Relaxed structures: Na4H3F

Shear strain was applied to Na4H3F between [110] and [001]. The strain is the decrease of the right angle between them, in hundredths of a radian. Indices refer to the conventional cell of the ordered crystal (P4/mmm). On the cubic axes of the simpler crystal in which H and F aren't told apart, [001] is of the type <100> and [110] is of the type <100>. Only the atoms relaxed in the strained cells.

Na4H3F (P4/mmm), relaxed in PBEsol (GPAW):
{"group": "P4/mmm", "cell": {"a": 3.352, "c": 9.48}, "sites": [["F", "1d", 0.5, 0.5, 0.5], ["H", "1c", 0.5, 0.5, 0], ["H", "2g", 0, 0, 0.2521], ["Na", "1a", 0, 0, 0], ["Na", "1b", 0, 0, 0.5], ["Na", "2h", 0.5, 0.5, 0.2539]]}

Na4H3F (P4/mmm), +0.75% shear strain between [110] and [001], relaxed in PBEsol (GPAW):
{"group": "C2/m", "cell": {"a": 4.74, "b": 4.74, "c": 9.48, "beta": 90.43}, "sites": [["F", "2d", 0, 0.5, 0.5], ["H", "2b", 0, 0.5, 0], ["H", "4i", 0.0001, 0, 0.7479], ["Na", "2a", 0, 0, 0], ["Na", "2c", 0, 0, 0.5], ["Na", "4i", 0.0002, 0.5, 0.7461]]}

Na4H3F (P4/mmm), +1.5% shear strain between [110] and [001], relaxed in PBEsol (GPAW):
{"group": "C2/m", "cell": {"a": 4.74, "b": 4.74, "c": 9.48, "beta": 90.86}, "sites": [["F", "2d", 0, 0.5, 0.5], ["H", "2b", 0, 0.5, 0], ["H", "4i", 0.0002, 0, 0.7479], ["Na", "2a", 0, 0, 0], ["Na", "2c", 0, 0, 0.5], ["Na", "4i", 0.0003, 0.5, 0.7461]]}

Na4H3F (P4/mmm), +2.25% shear strain between [110] and [001], relaxed in PBEsol (GPAW):
{"group": "C2/m", "cell": {"a": 4.74, "b": 4.74, "c": 9.48, "beta": 91.29}, "sites": [["F", "2d", 0, 0.5, 0.5], ["H", "2b", 0, 0.5, 0], ["H", "4i", 0.0003, 0, 0.7479], ["Na", "2a", 0, 0, 0], ["Na", "2c", 0, 0, 0.5], ["Na", "4i", 0.0005, 0.5, 0.7461]]}
